Hexagonal RbBeAs from first principles

RbBeAs was built from NaBeP (P63/mmc; itself a constructed crystal) by replacing Na by Rb, then replacing P by As.

HSE06: hybrid DFT (VASP), gave the structure
r2SCAN: meta-GGA DFT (VASP), relaxed for itself
RPA@r2SCAN: random-phase approximation (VASP), at the HSE06 geometry

Computing times, on virtual CPUs of a shared Intel Xeon server
Method | k-points | One run
HSE06 (VASP) | 4×4×2 | 5.5 min on 1 CPU
r2SCAN (VASP) | 8×8×3 | 70 s on 1 CPU
mBEEF (VASP) | 8×8×3 | 71 s on 1 CPU
r2SCAN+D4 (VASP) | 8×8×3 | 80 s on 1 CPU
RS-DDH (VASP) | 5×5×2 | 2.9 min on 2 CPUs
RPA@r2SCAN (VASP) | n/a | 1.8 h on 16 CPUs
One run is the wall time to compute the 6-atom cell from scratch, at fixed geometry with those k-points, plus any analysis of its bands, orbitals and charges, which differs between methods. One run of RS-DDH (VASP) leaves out the run for its permittivity. Semilocal runs correct the energies, forces and stresses of HSE06 (VASP) for a coarse k-mesh, and a single run's time leaves them out. The RPA's time for a cell covers about twenty starts of its program, on the primitive cell and several k-meshes, which count as one run.

The RPA's numerical error is about 5 meV per atom in a crystal with a clear gap and 15 in one without, or at times three times that, so it doesn't resolve smaller differences. The HSE06 k-mesh is coarse, which can put its gap about 0.05 eV off.

The crystal is hexagonal (P63/mmc). Its primitive cell in fractional coordinates:
a, b, c = 3.893, 3.893, 11.151 Å; α, β, γ = 90°, 90°, 120°
Be 0.3333 0.6667 0.25
Be 0.6667 0.3333 0.75
Rb 0 0 0
Rb 0 0 0.5
As 0.3333 0.6667 0.75
As 0.6667 0.3333 0.25

At 0 K, PBEsol in the program VASP finds no imaginary vibration at the zone centre.

Property | HSE06 | r2SCAN | RPA@r2SCAN
Band gap (eV) | 1.46 | 1.09 | n/a
Formation energy (eV/atom) | −0.431 | −0.490 | −0.514
Volume per atom (Å³) | 24.39 | 24.48 | n/a
Bulk modulus (GPa) | 41 | 41 | n/a
Harmonic-mean electron mass (m_e) | n/a | 0.372 | n/a
Harmonic-mean hole mass (m_e) | n/a | 0.33 | n/a

In HSE06 the valence edge is mainly As p and Be p. All-electron LDA in the program FLEUR disagrees on the harmonic-mean electron mass, giving 0.208 m_e. Local-orbital WC in the program GPAW disagrees on the band gap, giving 0.46 eV.